Relaxed structures from a DFT study of interstitial H in amorphous Ga-Zn oxide (Ga:Zn = 2:1)

They can include metastable forms and reference structures, such as a clean host or a free molecule. Learned potentials proposed many of the starting structures, and made any amorphous part.

A periodic cell (Ga48HO96Zn24, charge +1), relaxed in r2SCAN:
169
Lattice="12.7882 0 0 0 12.7882 0 0 0 12.7882" pbc="T T T"
O 8.964 5.98 0.156
Ga 2.355 7.73 0.221
O 12.414 1.704 0.305
O 5.905 5.4 0.272
Zn 5.108 8.973 0.339
Ga 5.605 3.563 0.376
O 3.815 0.454 0.618
O 11.088 12.035 0.55
O 1.002 6.536 0.657
Zn 7.238 6.801 0.731
O 6.997 2.482 0.81
Ga 12.777 -0.001 0.913
O 4.055 7.482 1.09
Ga 12.484 3.333 1.184
O 1.485 9.058 1.248
Ga 4.274 11.584 1.231
O 7.852 0.027 1.286
O 11.044 9.469 1.314
O 5.744 10.499 1.421
Zn 2.66 4.364 1.478
Ga 7.463 11.039 1.506
Zn 9.82 0.217 1.604
O 4.321 3.268 1.708
Ga 9.857 5.681 1.707
Zn 12.629 7.846 1.658
H 11.38 10.275 1.744
O 11 4.125 1.929
Ga 4.051 1.517 2.119
O 1.152 3.407 2.231
Ga 7.231 1.469 2.42
O 10.841 7.057 2.389
O 9.203 1.756 2.549
O 7.954 7.639 2.469
O 5.547 0.552 2.627
Zn 9.507 8.867 2.674
O 3.201 11.241 2.662
O 0.376 12.652 2.699
Ga 4.15 6.837 2.825
O 8.739 4.881 2.947
O 2.739 5.697 2.9
Zn 2.378 9.439 2.923
O 8.298 10.399 3.015
Ga 9.763 3.336 3.078
O 5.745 6.032 3.178
O 10.365 12.13 3.338
O 2.853 1.159 3.461
Zn 6.796 4.476 3.535
O 0.373 7.557 3.643
O 3.84 8.446 3.686
Ga 1.945 12.169 3.664
O 7.047 2.676 3.897
Ga 7.004 7.191 3.946
Ga 11.868 0.067 4.024
Zn 0.943 3.078 4.133
Ga 1.471 6.163 4.132
O 1.219 10.401 4.109
Ga 11.416 7.276 4.175
O 10.805 9.064 4.275
Ga 8.876 11.604 4.314
Zn 5.643 12.532 4.346
O 7.606 0.174 4.399
O 12.091 1.873 4.403
O 0.279 4.873 4.724
Ga 12.465 10.038 4.937
O 9.62 3.305 4.99
O 7.53 5.765 5.147
Ga 8.155 1.808 5.189
Ga 4.666 9.105 5.171
O 5.296 10.851 5.214
Ga 3.125 1.43 5.309
O 10.78 6.067 5.401
O 6.109 7.952 5.364
O 1.866 0.059 5.477
Ga 9.204 5.1 5.485
O 2.607 6.48 5.528
O 12.124 11.803 5.53
O 2.375 3.057 5.602
O 4.868 1.045 5.701
Ga 11.082 2.095 5.922
O 9.665 0.914 6.022
O 9.164 10.953 6.003
Zn 3.094 4.736 6.178
O 12.258 8.871 6.339
Zn 10.207 9.313 6.295
Ga 12.297 5.042 6.407
Zn 6.177 6.276 6.564
O 3.61 9.068 6.727
O 7.389 2.454 6.801
Ga 0.689 12.696 6.942
O 11.61 3.427 7.024
Zn 2.306 7.494 7.043
Ga 5.525 11.196 7.003
O 4.773 5.057 7.129
Ga 5.9 1.403 7.19
Ga 10.004 12.225 7.179
O 9.218 7.985 7.333
O 11.892 0.87 7.381
O 1.227 4.903 7.425
O 9.039 5.02 7.351
O 6.604 12.524 7.614
O 3.863 11.692 7.717
O 6.203 9.693 7.803
O 1.033 11.08 7.823
O 10.972 10.766 7.9
O 1.916 1.133 8.005
O 11.698 6.013 8.024
Ga 12.591 9.589 8.005
Ga 2.697 10.23 7.952
Ga 8.379 3.453 8.078
Ga 7.685 8.658 8.132
Zn 1.822 3.047 8.153
Ga 9.923 6.485 8.235
O 6.603 7.144 8.335
Zn 4.881 8.35 8.393
O 1.436 8.629 8.399
O 4.77 1.772 8.578
Ga 3.475 0.437 8.726
Ga 11.652 2.264 8.684
O 3.424 7.011 8.688
O 9.746 2.447 8.849
Ga 4.22 5.335 8.868
O 9.169 12.372 8.899
Ga 0.342 5.295 9.001
O 11.433 8.728 9.254
O 7.177 3.834 9.352
O 3.03 4.025 9.394
Zn 7.182 11.893 9.408
O 0.089 3.501 9.503
Ga 10.192 10.169 9.483
O 3.613 9.592 9.559
O 8.384 9.68 9.552
Zn 7.135 5.744 9.728
Ga 9.015 1.131 9.936
O 9.065 6.34 9.891
Zn 5.974 2.462 10.032
Ga 2.404 8.004 10.013
O 11.988 1.259 10.268
O 5.284 5.625 10.337
O 0.996 6.343 10.321
O 7.191 0.95 10.394
O 3.577 12.447 10.391
O 6.244 10.738 10.715
Ga 4.403 10.824 10.745
Zn 12.359 8.275 10.796
O 10.907 10.886 11.006
Ga 3.224 3.497 11.157
Ga 0.162 2.468 11.268
O 1.284 8.84 11.345
O 1.979 2.178 11.354
Ga 7.634 9.484 11.395
Zn 11.097 12.786 11.417
Ga 9.732 6.877 11.535
O 3.459 7.511 11.504
O 4.913 2.884 11.569
O 9.519 1.094 11.678
O 9.437 8.66 11.735
O 11.539 6.848 11.827
Zn 2.623 0.455 11.898
Ga 0.276 5.8 11.959
Ga 4.547 6.076 11.988
O 12.657 4.069 12.248
O 6.595 8.163 12.198
Zn 7.701 1.123 12.369
O 3.092 4.877 12.385
Zn 1.678 10.344 12.507
O 3.758 10.43 12.481
O 1.132 12.115 12.482
Ga 10.194 10.232 12.576
O 8.372 10.638 12.728

A periodic cell (Ga48HO96Zn24, charge +1), relaxed in HSE06:
169
Lattice="12.7882 0 0 0 12.7882 0 0 0 12.7882" pbc="T T T"
O 8.974 5.975 0.161
Ga 2.352 7.718 0.213
O 12.43 1.705 0.309
O 5.899 5.404 0.271
Zn 5.106 8.964 0.338
Ga 5.602 3.569 0.381
O 3.846 0.441 0.61
O 0.991 6.534 0.632
O 11.108 12.04 0.565
Zn 7.246 6.802 0.721
O 6.997 2.501 0.82
Ga 0.001 0.003 0.923
O 4.04 7.494 1.101
Ga 12.479 3.335 1.179
O 1.482 9.041 1.241
Ga 4.258 11.562 1.215
O 7.859 0.032 1.282
O 11.016 9.482 1.308
O 5.741 10.505 1.404
Zn 2.668 4.355 1.502
Ga 7.454 11.051 1.486
Zn 9.824 0.206 1.617
O 4.321 3.251 1.703
Ga 9.86 5.671 1.712
Zn 12.64 7.83 1.666
H 11.349 10.295 1.714
O 10.994 4.114 1.928
Ga 4.078 1.498 2.111
O 1.137 3.416 2.228
Ga 7.244 1.483 2.419
O 10.846 7.049 2.382
O 9.204 1.763 2.536
O 7.955 7.633 2.482
O 5.577 0.561 2.636
O 3.187 11.232 2.64
Zn 9.501 8.871 2.676
O 0.379 12.674 2.708
Ga 4.144 6.843 2.828
O 2.731 5.711 2.907
Zn 2.372 9.436 2.92
O 8.755 4.88 2.963
O 8.297 10.414 2.987
Ga 9.767 3.329 3.087
O 5.734 6.031 3.182
O 2.883 1.126 3.442
O 10.367 12.14 3.357
Zn 6.803 4.476 3.544
O 0.361 7.546 3.648
O 3.832 8.442 3.7
Ga 1.947 12.164 3.657
O 7.059 2.675 3.901
Ga 6.998 7.178 3.946
Ga 11.873 0.076 4.033
Zn 0.921 3.091 4.129
Ga 1.462 6.163 4.141
O 1.205 10.404 4.091
Ga 11.405 7.269 4.168
O 10.804 9.056 4.283
Ga 8.87 11.599 4.295
O 7.63 0.183 4.422
O 12.071 1.879 4.412
Zn 5.666 12.551 4.361
O 0.263 4.884 4.731
Ga 12.46 10.057 4.934
O 9.605 3.283 4.989
O 7.526 5.756 5.144
Ga 8.181 1.817 5.194
Ga 4.677 9.11 5.167
O 5.306 10.853 5.215
Ga 3.136 1.436 5.28
O 10.762 6.064 5.389
O 6.104 7.944 5.354
O 1.889 0.06 5.465
O 2.395 3.065 5.527
Ga 9.199 5.081 5.475
O 2.574 6.474 5.546
O 12.147 11.817 5.524
O 4.87 1.054 5.703
Ga 11.12 2.057 5.97
O 9.099 10.909 5.978
O 9.679 0.897 6.076
Zn 3.079 4.727 6.175
O 12.257 8.915 6.347
Zn 10.209 9.299 6.298
Ga 12.278 5.029 6.407
Zn 6.172 6.268 6.561
O 3.624 9.081 6.726
O 7.405 2.44 6.805
Ga 0.729 12.721 6.938
O 11.523 3.464 7.034
Zn 2.321 7.522 7.043
Ga 5.535 11.182 7.001
O 4.754 5.063 7.133
Ga 5.91 1.401 7.18
Ga 9.832 12.168 7.183
O 9.022 5.014 7.342
O 9.222 7.976 7.344
O 12.017 0.973 7.37
O 1.206 4.855 7.426
O 6.6 12.519 7.609
O 3.883 11.681 7.729
O 6.22 9.685 7.793
O 1.045 11.106 7.826
O 10.92 10.8 7.885
O 1.976 1.137 7.996
O 11.694 6.024 8.017
Ga 12.601 9.639 7.999
Ga 2.703 10.235 7.956
Ga 8.393 3.442 8.076
Ga 7.691 8.646 8.139
Zn 1.812 3.033 8.219
Ga 9.911 6.461 8.223
O 6.601 7.14 8.329
Zn 4.889 8.356 8.39
O 1.449 8.662 8.397
O 4.804 1.76 8.582
Ga 3.511 0.433 8.725
Ga 11.652 2.275 8.7
O 3.422 7.019 8.69
O 9.746 2.429 8.857
Ga 4.208 5.342 8.868
O 9.109 12.365 8.922
Ga 0.328 5.29 8.988
O 7.197 3.831 9.348
O 11.471 8.799 9.252
O 3.039 4.027 9.413
Zn 7.135 11.935 9.436
O 0.085 3.502 9.511
Ga 10.188 10.181 9.483
O 3.624 9.594 9.559
O 8.396 9.642 9.562
Zn 7.135 5.736 9.716
O 9.071 6.329 9.886
Ga 9.008 1.134 9.951
Zn 5.979 2.48 10.036
Ga 2.425 8.023 10.011
O 11.985 1.264 10.279
O 5.281 5.624 10.328
O 0.978 6.337 10.307
O 7.191 0.969 10.417
O 3.591 12.445 10.39
O 6.238 10.731 10.707
Ga 4.403 10.823 10.746
Zn 12.388 8.231 10.754
O 10.865 10.903 11.013
Ga 3.225 3.496 11.171
Ga 0.164 2.459 11.28
O 1.297 8.828 11.338
Zn 11.094 0.005 11.442
O 1.982 2.178 11.354
Ga 7.632 9.477 11.386
Ga 9.73 6.866 11.53
O 3.46 7.495 11.506
O 4.917 2.898 11.573
O 9.523 1.111 11.681
O 9.424 8.642 11.747
O 11.534 6.829 11.782
Zn 2.634 0.453 11.898
Ga 0.265 5.79 11.944
Ga 4.546 6.062 11.978
O 12.652 4.063 12.246
O 6.595 8.166 12.196
Zn 7.713 1.149 12.384
O 3.1 4.87 12.397
Zn 1.67 10.332 12.505
O 3.754 10.419 12.47
O 1.152 12.113 12.507
Ga 10.173 10.211 12.565
O 8.361 10.633 12.716

A periodic cell (Ga48HO96Zn24, charge -1), relaxed in r2SCAN:
169
Lattice="12.7882 0 0 0 12.7882 0 0 0 12.7882" pbc="T T T"
O 12.498 1.581 0.098
Ga 2.27 7.738 0.12
Ga 5.625 3.664 0.29
O 5.937 5.49 0.252
O 8.944 6.215 0.261
Zn 5.087 9.147 0.439
O 1.095 6.373 0.569
O 11.057 12.087 0.589
O 3.708 0.615 0.731
O 7.039 2.565 0.683
Zn 7.204 6.927 0.824
Ga 12.766 12.745 0.945
Ga 12.02 3.067 1.119
O 3.945 7.663 1.052
Zn 12.228 8.016 1.119
Zn 2.13 4.705 1.232
O 1.27 8.959 1.225
O 10.802 9.319 1.213
Ga 4.132 11.706 1.313
O 7.967 0.205 1.381
O 10.507 4.064 1.419
O 5.716 10.771 1.456
Ga 7.488 11.177 1.554
Zn 9.901 0.339 1.741
O 4.474 3.373 1.743
Ga 9.88 5.78 1.776
O 0.808 3.531 1.954
Ga 7.024 1.574 2.244
Ga 3.866 1.686 2.232
O 11.239 6.859 2.355
O 10.943 1.843 2.473
O 8.03 7.635 2.526
Zn 9.515 8.984 2.63
O 0.395 12.696 2.734
O 5.45 0.871 2.791
Ga 4.093 7.073 2.773
O 2.91 5.591 2.864
Ga 9.78 3.265 3.038
O 5.649 6.162 2.998
O 3.373 11.732 2.964
Zn 1.777 8.895 3.114
O 8.221 10.441 3.059
Zn 4.692 4.463 3.32
O 9.166 5.056 3.311
O 8.129 2.386 3.427
O 10.228 12.226 3.456
O 2.725 1.995 3.627
O 3.629 8.6 3.643
Zn 0.915 2.97 3.793
Ga 1.799 12 3.799
Ga 11.765 0.284 3.941
Ga 7.013 7.04 3.926
O 0.707 7.441 3.972
Ga 11.662 7.267 4.102
O 1.094 10.327 4.123
O 10.861 8.994 4.211
Ga 1.727 5.936 4.311
Zn 5.495 12.467 4.312
Ga 8.799 11.563 4.429
O 7.471 0.055 4.634
O 12.478 1.784 4.724
O 0.497 4.669 4.739
H 4.93 3.837 4.758
O 9.863 3.305 5.032
Ga 12.283 10.139 4.958
Ga 8.305 1.656 5.167
Ga 9.337 5.159 5.245
Ga 4.574 9.059 5.154
O 5.248 10.793 5.211
O 7.715 6.018 5.263
O 5.989 7.902 5.254
Ga 3.092 1.568 5.424
O 11 6.113 5.398
O 1.96 0.074 5.451
O 3.069 6.298 5.487
O 12.12 11.906 5.468
O 4.832 1.008 5.68
O 9.82 0.9 5.948
Ga 11.181 2.207 5.924
Zn 3.888 4.578 5.927
O 9.305 10.911 6.061
O 2.704 3.101 6.313
Zn 10.194 9.192 6.301
Ga 12.361 5.132 6.363
O 12.187 8.942 6.358
Zn 6.429 6.407 6.638
O 7.416 2.418 6.656
O 3.548 8.959 6.717
Ga 0.712 12.719 6.91
O 11.849 3.468 7.043
Ga 5.544 11.18 6.973
Ga 5.928 1.359 7.115
Zn 2.328 7.191 7.06
O 9.06 5.023 7.224
Ga 10.233 12.277 7.179
O 5.168 5.089 7.275
O 1.15 5.568 7.342
O 11.905 0.849 7.413
O 9.219 7.999 7.443
O 6.617 12.496 7.603
O 6.205 9.666 7.745
O 1.072 11.051 7.704
O 3.893 11.619 7.734
Ga 8.402 3.472 7.924
Ga 2.695 10.162 7.896
Ga 12.605 9.616 8.018
O 11.092 10.851 8.025
O 1.911 1.008 8.069
Zn 2.022 2.995 8.119
O 11.555 5.949 8.16
Ga 7.723 8.75 8.218
Ga 9.826 6.41 8.263
Zn 4.91 8.334 8.338
O 1.448 8.618 8.43
O 4.817 1.708 8.546
O 6.687 7.222 8.473
Ga 11.754 2.33 8.63
Ga 3.506 0.373 8.714
O 9.82 2.546 8.737
O 3.499 6.998 8.707
O 9.248 12.521 8.808
Ga 4.345 5.348 8.867
Ga 0.31 5.349 8.956
O 7.25 3.787 9.28
O 11.458 8.783 9.305
O 0.342 3.512 9.357
O 3.116 4.076 9.359
Zn 7.322 11.888 9.355
O 8.371 9.956 9.492
O 3.637 9.609 9.575
Ga 10.243 10.224 9.561
Ga 9.103 1.242 9.849
Zn 7.2 5.691 9.759
Zn 6.034 2.422 9.963
O 9.077 6.314 9.987
Ga 2.48 8.059 9.973
O 12.023 1.341 10.198
O 7.281 0.945 10.361
O 5.367 5.599 10.369
O 0.834 6.356 10.374
O 3.598 12.472 10.431
Zn 12.463 8.133 10.688
O 6.23 10.789 10.733
Ga 4.399 10.848 10.773
Ga 3.305 3.508 11.098
O 10.878 11.033 11.06
Ga 0.247 2.498 11.195
O 2.057 2.207 11.305
O 1.337 8.809 11.376
Ga 7.605 9.61 11.445
Zn 11.142 0.145 11.465
O 4.986 2.874 11.522
O 3.46 7.481 11.459
O 9.365 8.816 11.545
O 9.593 1.291 11.609
Ga 9.693 7.032 11.598
Zn 2.608 0.483 11.916
Ga 0.104 5.714 11.972
Ga 4.583 6.123 11.96
O 11.529 7.013 12.042
O 12.44 3.999 12.127
Zn 7.814 1.209 12.289
O 6.56 8.325 12.325
O 3.216 4.835 12.374
Zn 1.625 10.31 12.559
O 3.711 10.528 12.559
O 1.199 12.087 12.573
Ga 10.214 10.367 12.658
O 8.352 10.769 12.77

A periodic cell (Ga48HO96Zn24, charge -1), relaxed in HSE06:
169
Lattice="12.7882 0 0 0 12.7882 0 0 0 12.7882" pbc="T T T"
O 12.496 1.572 0.088
Ga 2.259 7.722 0.116
Ga 5.623 3.661 0.289
O 5.928 5.487 0.253
O 8.942 6.235 0.26
Zn 5.08 9.151 0.448
O 1.09 6.355 0.548
O 11.062 12.089 0.597
O 3.712 0.617 0.735
O 7.035 2.562 0.677
Zn 7.203 6.935 0.82
Ga 12.767 12.745 0.949
Ga 11.995 3.059 1.105
O 3.919 7.689 1.066
Zn 12.206 8.029 1.11
Zn 2.108 4.711 1.238
O 1.256 8.941 1.22
O 10.786 9.332 1.212
Ga 4.142 11.715 1.317
O 7.969 0.207 1.38
O 10.501 4.089 1.397
O 5.72 10.78 1.46
Ga 7.488 11.185 1.56
Zn 9.908 0.348 1.744
O 4.498 3.358 1.752
Ga 9.877 5.789 1.77
O 0.785 3.524 1.937
Ga 7.021 1.572 2.235
Ga 3.876 1.681 2.236
O 10.923 1.879 2.424
O 11.223 6.877 2.356
O 8.023 7.644 2.534
Zn 9.515 8.989 2.642
O 0.392 12.684 2.738
O 5.456 0.857 2.785
Ga 4.083 7.077 2.772
O 2.904 5.597 2.867
O 3.358 11.729 2.949
Ga 9.765 3.272 3.011
O 5.641 6.18 2.998
Zn 1.772 8.888 3.111
O 8.234 10.463 3.062
Zn 4.706 4.474 3.308
O 9.176 5.056 3.305
O 8.12 2.391 3.413
O 10.223 12.267 3.47
O 2.727 1.991 3.622
O 3.62 8.588 3.661
Zn 0.899 2.965 3.772
Ga 1.801 11.994 3.802
Ga 7.008 7.046 3.927
Ga 11.786 0.242 3.968
O 0.699 7.432 3.976
Ga 11.658 7.26 4.099
O 1.095 10.323 4.118
O 10.874 8.988 4.227
Ga 1.727 5.936 4.316
Zn 5.519 12.476 4.33
Ga 8.806 11.579 4.435
O 7.486 0.071 4.642
O 12.445 1.784 4.692
O 0.507 4.662 4.738
H 4.924 3.837 4.755
O 9.837 3.292 5.023
Ga 12.301 10.119 4.968
Ga 8.32 1.677 5.16
Ga 9.333 5.152 5.236
Ga 4.577 9.057 5.158
O 5.246 10.791 5.217
O 7.718 6.018 5.251
O 5.99 7.903 5.253
O 1.948 0.085 5.446
Ga 3.093 1.57 5.416
O 11.002 6.094 5.384
O 3.055 6.291 5.498
O 12.135 11.884 5.469
O 4.827 1.009 5.681
Ga 11.173 2.205 5.911
Zn 3.881 4.577 5.941
O 9.82 0.903 5.963
O 9.319 10.919 6.057
O 2.709 3.09 6.321
Zn 10.199 9.198 6.316
Ga 12.36 5.121 6.351
O 12.194 8.95 6.379
Zn 6.438 6.399 6.635
O 7.417 2.412 6.653
O 3.561 8.961 6.728
Ga 0.727 12.719 6.926
O 11.834 3.465 7.028
Ga 5.544 11.166 6.977
Ga 5.934 1.349 7.107
Zn 2.326 7.189 7.075
O 9.044 5.022 7.216
Ga 10.225 12.278 7.185
O 5.161 5.099 7.281
O 1.123 5.583 7.34
O 11.921 0.851 7.402
O 9.222 7.998 7.452
O 6.609 12.487 7.598
O 6.22 9.662 7.744
O 1.084 11.053 7.71
O 3.899 11.61 7.743
Ga 8.401 3.467 7.916
Ga 2.702 10.156 7.905
Ga 12.613 9.634 8.029
O 11.09 10.86 8.03
O 1.928 0.995 8.078
Zn 2.034 2.98 8.128
O 11.534 5.932 8.16
Ga 7.731 8.748 8.228
Ga 9.813 6.4 8.259
Zn 4.92 8.332 8.334
O 1.464 8.635 8.449
O 4.831 1.693 8.542
O 6.694 7.222 8.469
Ga 11.751 2.325 8.618
Ga 3.522 0.364 8.718
O 9.818 2.545 8.729
O 3.501 7.002 8.717
O 9.248 12.53 8.808
Ga 0.288 5.336 8.947
Ga 4.343 5.351 8.871
O 0.34 3.502 9.335
O 7.258 3.783 9.274
O 11.483 8.815 9.322
O 3.128 4.069 9.366
Zn 7.331 11.895 9.351
O 8.381 9.954 9.492
O 3.658 9.614 9.585
Ga 10.249 10.231 9.568
Ga 9.106 1.25 9.847
Zn 7.204 5.684 9.754
Zn 6.037 2.42 9.96
O 9.079 6.32 9.988
Ga 2.512 8.081 9.982
O 12.019 1.345 10.188
O 7.291 0.952 10.359
O 5.369 5.601 10.365
O 0.799 6.329 10.374
O 3.606 12.472 10.434
Zn 12.49 8.102 10.67
O 6.239 10.793 10.732
Ga 4.412 10.857 10.781
Ga 3.303 3.498 11.102
O 10.859 11.047 11.067
Ga 0.243 2.491 11.187
O 2.051 2.203 11.301
O 1.355 8.798 11.379
Zn 11.144 0.156 11.473
O 4.989 2.882 11.518
O 3.458 7.456 11.468
O 9.357 8.823 11.547
Ga 7.604 9.619 11.456
O 9.596 1.303 11.6
Ga 9.69 7.044 11.595
Zn 2.605 0.478 11.921
Ga 0.075 5.701 11.971
Ga 4.578 6.098 11.952
O 11.523 7.019 12.039
O 12.423 3.986 12.11
Zn 7.823 1.216 12.286
O 6.558 8.343 12.336
O 3.224 4.814 12.384
Zn 1.638 10.301 12.57
O 3.722 10.539 12.56
O 1.203 12.078 12.592
Ga 10.205 10.379 12.661
O 8.348 10.77 12.78

A periodic cell (Ga48HO96Zn24, charge -1), relaxed in r2SCAN:
169
Lattice="12.7882 0 0 0 12.7882 0 0 0 12.7882" pbc="T T T"
O 12.542 1.558 0.122
O 8.515 10.579 0.076
O 5.853 5.38 0.236
O 8.902 6.288 0.18
Ga 2.379 7.72 0.216
Ga 5.508 3.552 0.339
Zn 5.197 9.027 0.483
O 0.962 6.594 0.636
O 11.124 11.967 0.641
O 3.779 0.54 0.699
Zn 7.085 6.858 0.651
O 6.907 2.446 0.76
Ga 0.029 12.725 0.951
Ga 12.054 3.151 1.135
O 4.062 7.563 1.137
O 10.957 9.056 1.217
Zn 2.437 4.386 1.326
O 1.597 9.112 1.274
Ga 4.304 11.675 1.256
O 7.979 0.14 1.403
Zn 12.629 8.109 1.54
O 5.831 10.674 1.47
O 4.141 3.309 1.567
Ga 7.587 11.107 1.573
Zn 9.948 0.353 1.682
Ga 9.655 5.801 1.764
O 10.993 4.57 1.909
O 10.706 2.082 2.004
O 0.914 3.396 1.975
Ga 3.9 1.635 2.197
O 7.518 7.88 2.276
Ga 7.035 1.501 2.356
Zn 9.35 8.797 2.393
O 8.399 4.649 2.522
O 5.437 0.691 2.745
O 2.643 5.697 2.769
Ga 4.062 6.844 2.846
O 3.313 11.435 2.787
O 0.387 12.634 2.76
Ga 9.699 3.34 2.895
Zn 2.498 9.564 2.902
O 9.997 7.069 3.068
O 8.412 10.386 3.056
O 5.617 6.048 3.282
Zn 6.683 4.422 3.413
O 0.17 7.443 3.429
O 8.322 2.112 3.502
O 10.236 12.434 3.514
O 2.693 1.479 3.578
H 5.924 3.111 3.727
O 3.886 8.507 3.662
Zn 0.798 3.019 3.82
Ga 1.94 12.22 3.773
Ga 6.921 7.236 3.855
Ga 1.358 6.131 3.998
Ga 11.884 0.033 4.115
O 1.344 10.425 4.155
Ga 11.33 7.426 4.264
Ga 8.898 11.53 4.411
Zn 5.495 12.444 4.363
O 12.33 1.76 4.578
O 0.393 4.732 4.734
O 10.995 9.21 4.663
O 7.444 12.686 4.653
O 9.984 3.67 4.769
O 7.681 5.87 4.994
Ga 12.681 9.987 5.112
Ga 8.22 1.458 5.227
Ga 4.618 9.049 5.232
O 2.543 6.613 5.333
O 5.224 10.802 5.272
Ga 3.095 1.564 5.442
Ga 9.351 5.282 5.442
O 6.127 7.973 5.365
O 1.951 0.086 5.555
O 10.967 6.214 5.612
O 12.223 11.753 5.605
O 4.843 1.05 5.688
Ga 11.06 2.409 5.688
O 9.822 1.09 6.05
O 9.281 11.13 6.14
O 2.53 3.113 6.19
Zn 3.059 4.962 6.153
Ga 12.38 5.126 6.426
O 0.156 8.724 6.426
Zn 6.297 6.286 6.474
Zn 10.167 9.439 6.452
O 7.404 2.411 6.642
O 3.548 9 6.762
Zn 1.922 7.561 6.92
O 11.815 3.407 6.981
O 4.83 5.154 7.033
Ga 5.57 11.182 7.031
Ga 0.757 12.668 7.028
Ga 5.905 1.385 7.154
O 9.015 5.04 7.272
Ga 10.327 12.325 7.277
O 1.219 5.492 7.373
O 9.264 7.998 7.398
O 11.916 0.702 7.521
O 6.633 12.527 7.627
O 6.204 9.652 7.791
O 3.921 11.647 7.775
Ga 8.4 3.427 7.942
O 1.101 11.055 7.892
Ga 2.753 10.184 8.031
O 11.033 10.607 7.957
O 1.939 0.997 8.134
Zn 1.996 2.939 8.107
Ga 12.683 9.546 8.09
O 11.612 5.846 8.209
Ga 7.708 8.671 8.168
Ga 9.912 6.442 8.273
O 6.665 7.125 8.294
Zn 4.886 8.277 8.286
O 4.802 1.741 8.569
Ga 11.729 2.279 8.591
O 1.52 8.664 8.615
O 3.468 7.006 8.701
Ga 3.538 0.375 8.785
O 9.812 2.58 8.81
Ga 4.284 5.358 8.776
O 9.328 12.539 8.878
Ga 0.404 5.294 9.027
O 7.162 3.811 9.183
O 0.316 3.443 9.331
O 3.082 4.057 9.292
O 11.541 8.614 9.308
O 8.395 9.875 9.442
Zn 7.416 11.916 9.351
O 3.754 9.605 9.629
Zn 7.162 5.708 9.666
Ga 10.278 9.968 9.66
Ga 9.17 1.252 9.946
O 9.023 6.343 9.91
Zn 6.035 2.444 9.99
Ga 2.575 8.024 10.049
O 11.918 1.345 10.227
O 5.331 5.561 10.282
O 7.323 1.013 10.377
O 0.964 6.268 10.44
O 3.682 12.455 10.473
Zn 12.558 8.063 10.768
Ga 4.544 10.845 10.796
O 6.384 10.898 10.78
Ga 3.243 3.496 11.041
O 10.994 10.932 11.056
O 2.035 2.157 11.237
Ga 0.212 2.438 11.226
O 1.406 8.78 11.426
O 9.512 8.815 11.419
Ga 7.697 9.606 11.414
Zn 11.163 0.044 11.483
O 4.926 2.884 11.491
Ga 9.723 6.997 11.509
O 3.561 7.504 11.536
O 9.588 1.168 11.723
O 11.498 6.826 11.833
Zn 2.642 0.478 11.925
Ga 4.542 6.014 11.894
Ga 0.159 5.701 12.058
O 6.59 8.301 12.133
O 12.454 3.972 12.176
Zn 7.771 1.149 12.344
O 3.054 4.866 12.268
Zn 1.784 10.33 12.486
O 3.864 10.485 12.542
O 1.23 12.076 12.551
Ga 10.401 10.239 12.703
